Computed properties of Cs2GaInI6 (P4/mmm)

This crystal was derived from Cs2LuInI6 (Fm-3m; itself a constructed crystal) by rearranging the In and Lu atoms into a pattern of space group P4/mmm, then replacing Lu by Ga.

How was it computed?
We optimised the atoms and lattice with plane-wave r2SCAN in VASP, keeping the symmetry. For comparison we relaxed it with PBEsol (VASP) and the machine-learned potential MACE-MPA-0.

Computing times, on virtual CPUs of a shared Intel Xeon server
Method | k-points | One run
r2SCAN (VASP) | 6×6×3 | not given
r2SCAN (GPAW) | 6×6×3 | 24 min on 6 CPUs
PBEsol (VASP) | 6×6×3 | not given
HSE06 (VASP) | 6×6×4 | not given
MACE-MPA-0 | n/a | under 1 s on 1 CPU
One run is the wall time to compute the 10-atom cell from scratch, at fixed geometry with those k-points, plus any analysis of its bands, orbitals and charges, which differs between methods. HSE06 (VASP) takes its exact exchange from every second k-point along each axis.

The formation energy's elemental references include the I2 molecule. The density of states is a broadened average over interpolated bands, and can be 20% or more from the value at the Fermi level itself.

What does the calculation predict?
Formation energy (eV/atom): r2SCAN gives −1.181, PBEsol gives −1.081, MACE-MPA-0 gives −1.058
Volume per atom (Å³): r2SCAN gives 43.11, PBEsol gives 41.14, MACE-MPA-0 gives 44.76
Bulk modulus (GPa): MACE-MPA-0 gives 14
Density of states at E_F (states/eV per atom): r2SCAN gives 0.21, PBEsol gives 0.22

It has no band gap in r2SCAN, and the states at the Fermi level are mainly I p and Ga s. It has none in HSE06 either.

What is known of its stability?
At 0 K, MACE-MPA-0 finds a vibration that is very soft or unstable.

Where are the atoms?
The crystal is tetragonal (P4/mmm). Its primitive cell in POSCAR format:
Cs2GaInI6
1.0
6.0186 0 0
0 6.0186 0
0 0 11.9014
In Ga I Cs
1 1 6 2
Direct
0 0 0.5
0 0 0
0.5 0 0.5
0.5 0 0
0 0.5 0.5
0 0.5 0
0 0 0.2498
0 0 0.7502
0.5 0.5 0.2368
0.5 0.5 0.7632